Relaxed point defects in Ti9C2N4 (P-3c1)

Each is one defect in a periodic cell, named by the atoms that it adds and removes. Nearby atoms may have rearranged, and its site needn't be the most stable one. Unless it was free, the lattice is the bulk crystal's, which may come from another functional.

V in place of one Ti atom (C12N24Ti53V), relaxed in r2SCAN:
90
Lattice="-7.8164 -4.5128 0 7.8164 -4.5128 0 0 0 14.5261" pbc="T T T"
N -2.606 -7.517 0.115
N 2.61 -7.512 0.113
N 0.004 -3.001 0.113
Ti 0.862 -7.446 1.234
Ti -1.666 -6.037 1.219
Ti 3.549 -6.018 1.212
Ti 0.819 -4.557 1.216
Ti 6.044 -4.559 1.227
Ti -4.418 -4.546 1.245
Ti -1.755 -2.938 1.219
Ti 3.458 -2.922 1.228
Ti 0.941 -1.516 1.23
C -7.803 -4.514 2.328
C -2.616 -4.517 2.303
C 2.604 -4.498 2.307
N -0.006 -6.01 2.522
N 5.208 -6.015 2.521
N -5.235 -5.986 2.556
Ti -0.857 -7.549 3.63
Ti -3.477 -5.974 3.642
Ti 1.756 -5.999 3.616
V -6.178 -4.513 3.632
Ti -0.913 -4.513 3.632
Ti 4.3 -4.513 3.632
Ti -3.477 -3.052 3.622
Ti 1.756 -3.027 3.647
Ti -0.857 -1.477 3.633
N -5.235 -3.04 4.707
N -0.006 -3.015 4.741
N 5.208 -3.011 4.742
C -7.803 -4.512 4.935
C -2.616 -4.509 4.96
C 2.604 -4.528 4.956
Ti 0.941 -7.51 6.033
Ti -1.755 -6.087 6.044
Ti 3.458 -6.104 6.035
Ti -4.418 -4.48 6.018
Ti 0.819 -4.469 6.047
Ti 6.044 -4.466 6.036
Ti -1.666 -2.989 6.044
Ti 0.862 -1.58 6.029
Ti 3.549 -3.008 6.051
N 0.004 -6.025 7.15
N -2.606 -1.508 7.149
N 2.61 -1.513 7.15
N -5.205 -3.018 7.355
N 0.005 -3.009 7.365
N 5.218 -3.012 7.367
Ti -0.848 -7.453 8.476
Ti -3.541 -6.041 8.478
Ti 1.67 -6.041 8.475
Ti -6.024 -4.567 8.472
Ti -0.813 -4.565 8.476
Ti 4.398 -4.566 8.474
Ti -3.456 -2.941 8.478
Ti 1.755 -2.941 8.479
Ti -0.935 -1.526 8.476
C -2.603 -4.514 9.563
C 2.608 -4.514 9.564
C 0.004 -0.002 9.563
N -5.209 -6.017 9.782
N 0.003 -6.018 9.781
N -2.602 -1.505 9.781
Ti 0.851 -7.556 10.893
Ti -1.754 -5.983 10.894
Ti 3.457 -5.983 10.893
Ti -4.299 -4.513 10.895
Ti 0.911 -4.513 10.895
Ti 6.123 -4.513 10.895
Ti -1.754 -3.043 10.895
Ti 3.457 -3.043 10.896
Ti 0.851 -1.469 10.896
N -2.602 -7.521 12.008
N -5.209 -3.008 12.007
N 0.003 -3.007 12.008
C -7.812 -4.51 12.226
C -2.603 -4.512 12.226
C 2.608 -4.511 12.226
Ti -0.935 -7.499 13.313
Ti -3.456 -6.085 13.311
Ti 1.755 -6.085 13.31
Ti -6.024 -4.458 13.317
Ti -0.813 -4.46 13.313
Ti 4.398 -4.459 13.315
Ti -3.541 -2.985 13.311
Ti 1.67 -2.985 13.314
Ti -0.848 -1.572 13.313
N -5.205 -6.008 14.434
N 0.005 -6.017 14.425
N -2.599 -1.501 14.422

V in place of one C atom (C11N24Ti54V), relaxed in r2SCAN:
90
Lattice="-7.8164 -4.5128 0 7.8164 -4.5128 0 0 0 14.5261" pbc="T T T"
N -2.647 -7.469 0.077
N -0.024 -3.071 0.077
N -5.145 -2.999 0.077
Ti 1.026 -7.206 1.223
Ti -1.645 -6.047 1.234
Ti 3.51 -6.021 1.242
Ti -4.414 -4.578 1.234
Ti 0.847 -4.542 1.242
Ti 5.727 -4.535 1.223
Ti 3.459 -2.976 1.242
Ti -1.757 -2.914 1.234
Ti 1.063 -1.798 1.223
V 0 0 1.328
C -2.605 -4.513 2.292
C 2.605 -4.513 2.368
N -5.152 -6.05 2.561
N -0.001 -5.949 2.561
N -2.663 -1.539 2.561
Ti -0.852 -7.523 3.639
Ti -6.089 -4.527 3.639
Ti -0.875 -1.489 3.639
Ti -3.425 -5.988 3.655
Ti 1.742 -5.969 3.687
Ti -0.918 -4.485 3.655
Ti 4.298 -4.533 3.687
Ti -3.473 -3.066 3.655
Ti 1.777 -3.037 3.687
N -2.597 -7.524 4.76
N -5.217 -3.015 4.76
N -0.002 -3 4.76
C 0 0 4.88
C -2.605 -4.513 4.981
C 2.605 -4.513 5.003
Ti 0.94 -7.515 6.057
Ti -1.746 -6.087 6.059
Ti 3.46 -6.094 6.072
Ti -4.398 -4.47 6.059
Ti 0.809 -4.463 6.072
Ti 6.038 -4.454 6.057
Ti -1.672 -2.982 6.059
Ti 3.547 -2.982 6.072
Ti 0.838 -1.569 6.057
N 0.004 -6.02 7.17
N 5.212 -6.012 7.17
N 2.6 -1.506 7.17
N -2.602 -7.519 7.382
N -5.211 -3.013 7.382
N -0.004 -3.006 7.382
Ti -0.845 -7.453 8.487
Ti -3.543 -6.039 8.492
Ti 1.666 -6.044 8.493
Ti -6.032 -4.567 8.487
Ti -0.815 -4.562 8.492
Ti 4.401 -4.561 8.493
Ti -3.458 -2.938 8.492
Ti 1.749 -2.934 8.493
Ti -0.939 -1.518 8.487
C -2.605 -4.513 9.573
C 2.605 -4.513 9.565
C 0 0 9.578
N 0 -6.024 9.794
N -2.6 -1.501 9.794
N 2.6 -1.501 9.794
Ti 0.849 -7.56 10.913
Ti -1.756 -5.986 10.901
Ti 3.454 -5.986 10.886
Ti -4.307 -4.512 10.901
Ti 0.905 -4.512 10.886
Ti 6.123 -4.51 10.913
Ti -1.754 -3.04 10.901
Ti 3.457 -3.041 10.886
Ti 0.845 -1.468 10.913
N -2.589 -7.525 12.006
N -5.222 -3.021 12.006
N -0.005 -2.993 12.006
C -2.605 -4.513 12.219
C 2.605 -4.513 12.202
C 0 0 12.238
Ti -3.467 -6.098 13.28
Ti 1.752 -6.073 13.272
Ti -0.802 -4.466 13.28
Ti 4.383 -4.472 13.272
Ti -3.547 -2.974 13.28
Ti 1.681 -2.994 13.272
Ti -0.918 -7.541 13.401
Ti -6.072 -4.46 13.401
Ti -0.827 -1.537 13.401
N -5.169 -6.034 14.407
N -0.006 -5.973 14.407
N -2.641 -1.532 14.407

V in place of one N atom (C12N23Ti54V), relaxed in r2SCAN:
90
Lattice="-7.8164 -4.5128 0 7.8164 -4.5128 0 0 0 14.5261" pbc="T T T"
N -2.6 -7.515 0.115
N 2.597 -7.52 0.115
N 0.003 -3.016 0.115
Ti 0.852 -7.445 1.242
Ti -1.663 -6.041 1.242
Ti 3.541 -6.035 1.219
Ti -4.393 -4.559 1.211
Ti 0.811 -4.565 1.242
Ti 6.03 -4.562 1.219
Ti -1.755 -2.941 1.219
Ti 3.459 -2.941 1.211
Ti 0.934 -1.525 1.211
C -0.007 -9.01 2.304
C -2.589 -4.515 2.304
C 2.595 -4.526 2.304
N 0 -6.017 2.541
N -2.605 -1.504 2.512
N 2.605 -1.504 2.505
Ti -3.467 -5.985 3.596
Ti -6.111 -4.523 3.596
Ti 4.311 -4.493 3.594
Ti -3.475 -3.045 3.594
Ti 1.761 -3.031 3.596
Ti -0.836 -1.487 3.594
Ti -0.834 -7.529 3.712
Ti 1.726 -5.983 3.712
Ti -0.892 -4.539 3.712
N -5.182 -3.021 4.729
N -0.003 -2.977 4.729
N 5.185 -3.027 4.729
C 2.685 -4.517 4.909
C -2.641 -4.442 4.909
C -0.043 -0.067 4.909
Ti 1.06 -7.804 6.079
Ti 3.428 -6.105 6.063
Ti -2.077 -6.042 6.079
Ti -4.381 -4.505 6.058
Ti 6.026 -4.429 6.063
Ti 1.017 -4.206 6.079
Ti -1.638 -3.005 6.063
Ti 3.5 -2.979 6.058
Ti 0.881 -1.542 6.058
V 0 -6.017 6.189
N -2.605 -1.504 7.136
N 2.605 -1.504 7.21
N -5.13 -3.057 7.411
N 5.128 -3.054 7.411
N 0.002 -2.914 7.411
Ti -0.893 -7.466 8.493
Ti -3.55 -6.054 8.53
Ti 1.702 -6.066 8.493
Ti -6.01 -4.56 8.53
Ti 4.363 -4.594 8.497
Ti -0.808 -4.519 8.493
Ti -3.414 -2.95 8.497
Ti 1.743 -2.925 8.53
Ti -0.949 -1.482 8.497
C 0.005 -9.02 9.593
C -2.603 -4.52 9.593
C 2.599 -4.511 9.593
N 0 -6.017 9.718
N -2.605 -1.504 9.797
N 2.605 -1.504 9.822
Ti 0.835 -7.552 10.909
Ti -1.747 -5.973 10.909
Ti 3.453 -5.989 10.911
Ti -4.3 -4.509 10.926
Ti 0.912 -4.527 10.909
Ti 6.115 -4.509 10.911
Ti -1.751 -3.041 10.911
Ti 3.456 -3.047 10.926
Ti 0.844 -1.469 10.926
N -2.604 -7.517 12.018
N 2.601 -7.522 12.018
N 0.003 -3.012 12.018
C -2.6 -4.51 12.238
C 2.605 -4.519 12.238
C 7.812 -4.51 12.238
Ti -0.941 -7.495 13.318
Ti -3.455 -6.086 13.322
Ti 1.751 -6.093 13.318
Ti -6.029 -4.463 13.322
Ti -0.809 -4.463 13.318
Ti 4.393 -4.463 13.323
Ti -3.542 -2.989 13.323
Ti 1.668 -2.99 13.322
Ti -0.851 -1.573 13.323
N 0 -6.017 14.438
N -2.605 -1.504 14.421
N 2.605 -1.504 14.425
